Relaxed structures from a DFT study of a free-standing 0.71 nm thick (100) film of CoSi2 (Fm-3m); 5 atomic layers, both faces Si-terminated, with 7.1 F atoms/nm² adsorbed in an ordered layer on the top face

They can include metastable forms, forms that only their symmetry keeps from distorting, and reference structures, such as a clean host or a free molecule. Many lattices were held, and may come from another functional.

A film (2 Co, 1 F and 6 Si atoms), relaxed in PBEsol:
9
Lattice="3.757 0 0 0 3.757 0 0 0 20.3" pbc="T T F"
Si 1.889 0.006 7.472
Si 0.015 1.879 7.476
Co 1.894 1.885 8.769
Si 1.896 0.007 10.111
Si 0.015 1.888 10.113
Co 0.017 0.009 11.432
F 1.881 1.862 12.155
Si 0.012 1.912 12.847
Si 1.909 0.005 12.857

A film (2 Co, 1 F and 6 Si atoms), relaxed in PBEsol:
9
Lattice="3.757 0 0 0 3.757 0 0 0 20.3" pbc="T T F"
Si 2.047 3.693 7.417
Si 0.16 1.815 7.457
Co 2.042 1.815 8.755
Si 0.165 1.815 10.078
Si 2.017 3.693 10.074
Co 0.137 3.693 11.442
Si 1.98 3.693 12.6
Si 3.555 1.815 12.792
F 0.244 1.815 14.361

A film (2 Co, 1 F and 6 Si atoms), relaxed in r2SCAN:
9
Lattice="3.757 0 0 0 3.757 0 0 0 20.3" pbc="T T F"
Si 2.046 3.693 7.424
Si 0.162 1.815 7.467
Co 2.044 1.815 8.762
Si 0.17 1.815 10.083
Si 2.024 3.693 10.075
Co 0.146 3.693 11.438
Si 1.99 3.693 12.584
Si 3.522 1.815 12.798
F 0.243 1.815 14.345
